Relaxed structures: Hf5Ga2C3

Hydrostatic pressure was applied to Hf5Ga2C3. The atoms and the lattice relaxed at each pressure.

Hf5Ga2C3 (R-3m), relaxed in HSE06:
{"group": "R-3m", "cell": {"a": 3.286, "c": 49.983}, "sites": [["C", "3b", 0, 0, 0.5], ["C", "6c", 0, 0, 0.3611], ["Ga", "6c", 0, 0, 0.0967], ["Hf", "3a", 0, 0, 0], ["Hf", "6c", 0, 0, 0.1915], ["Hf", "6c", 0, 0, 0.2823]]}

Hf5Ga2C3 (R-3m), at 4 GPa, relaxed in r2SCAN:
{"group": "R-3m", "cell": {"a": 3.263, "c": 49.22}, "sites": [["C", "3b", 0, 0, 0.5], ["C", "6c", 0, 0, 0.3614], ["Ga", "6c", 0, 0, 0.0968], ["Hf", "3a", 0, 0, 0], ["Hf", "6c", 0, 0, 0.192], ["Hf", "6c", 0, 0, 0.2815]]}

Hf5Ga2C3 (R-3m), at 4 GPa, relaxed in PBEsol:
{"group": "R-3m", "cell": {"a": 3.239, "c": 49.058}, "sites": [["C", "3b", 0, 0, 0.5], ["C", "6c", 0, 0, 0.3612], ["Ga", "6c", 0, 0, 0.0967], ["Hf", "3a", 0, 0, 0], ["Hf", "6c", 0, 0, 0.1919], ["Hf", "6c", 0, 0, 0.2817]]}

Hf5Ga2C3 (R-3m), at 4 GPa, relaxed in HSE06:
{"group": "R-3m", "cell": {"a": 3.263, "c": 49.513}, "sites": [["C", "3b", 0, 0, 0.5], ["C", "6c", 0, 0, 0.3612], ["Ga", "6c", 0, 0, 0.0967], ["Hf", "3a", 0, 0, 0], ["Hf", "6c", 0, 0, 0.1917], ["Hf", "6c", 0, 0, 0.2819]]}

Hf5Ga2C3 (R-3m), at 8 GPa, relaxed in r2SCAN:
{"group": "R-3m", "cell": {"a": 3.241, "c": 48.818}, "sites": [["C", "3b", 0, 0, 0.5], ["C", "6c", 0, 0, 0.3615], ["Ga", "6c", 0, 0, 0.0968], ["Hf", "3a", 0, 0, 0], ["Hf", "6c", 0, 0, 0.1922], ["Hf", "6c", 0, 0, 0.2812]]}

Hf5Ga2C3 (R-3m), at 8 GPa, relaxed in PBEsol:
{"group": "R-3m", "cell": {"a": 3.217, "c": 48.656}, "sites": [["C", "3b", 0, 0, 0.5], ["C", "6c", 0, 0, 0.3613], ["Ga", "6c", 0, 0, 0.0968], ["Hf", "3a", 0, 0, 0], ["Hf", "6c", 0, 0, 0.1921], ["Hf", "6c", 0, 0, 0.2814]]}

Hf5Ga2C3 (R-3m), at 8 GPa, relaxed in HSE06:
{"group": "R-3m", "cell": {"a": 3.241, "c": 49.098}, "sites": [["C", "3b", 0, 0, 0.5], ["C", "6c", 0, 0, 0.3613], ["Ga", "6c", 0, 0, 0.0968], ["Hf", "3a", 0, 0, 0], ["Hf", "6c", 0, 0, 0.1919], ["Hf", "6c", 0, 0, 0.2816]]}

Hf5Ga2C3 (R-3m), at 12 GPa, relaxed in r2SCAN:
{"group": "R-3m", "cell": {"a": 3.221, "c": 48.458}, "sites": [["C", "3b", 0, 0, 0.5], ["C", "6c", 0, 0, 0.3615], ["Ga", "6c", 0, 0, 0.0969], ["Hf", "3a", 0, 0, 0], ["Hf", "6c", 0, 0, 0.1923], ["Hf", "6c", 0, 0, 0.281]]}

Hf5Ga2C3 (R-3m), at 12 GPa, relaxed in PBEsol:
{"group": "R-3m", "cell": {"a": 3.197, "c": 48.302}, "sites": [["C", "3b", 0, 0, 0.5], ["C", "6c", 0, 0, 0.3614], ["Ga", "6c", 0, 0, 0.0968], ["Hf", "3a", 0, 0, 0], ["Hf", "6c", 0, 0, 0.1923], ["Hf", "6c", 0, 0, 0.2811]]}

Hf5Ga2C3 (R-3m), at 12 GPa, relaxed in HSE06:
{"group": "R-3m", "cell": {"a": 3.221, "c": 48.726}, "sites": [["C", "3b", 0, 0, 0.5], ["C", "6c", 0, 0, 0.3614], ["Ga", "6c", 0, 0, 0.0968], ["Hf", "3a", 0, 0, 0], ["Hf", "6c", 0, 0, 0.1921], ["Hf", "6c", 0, 0, 0.2813]]}
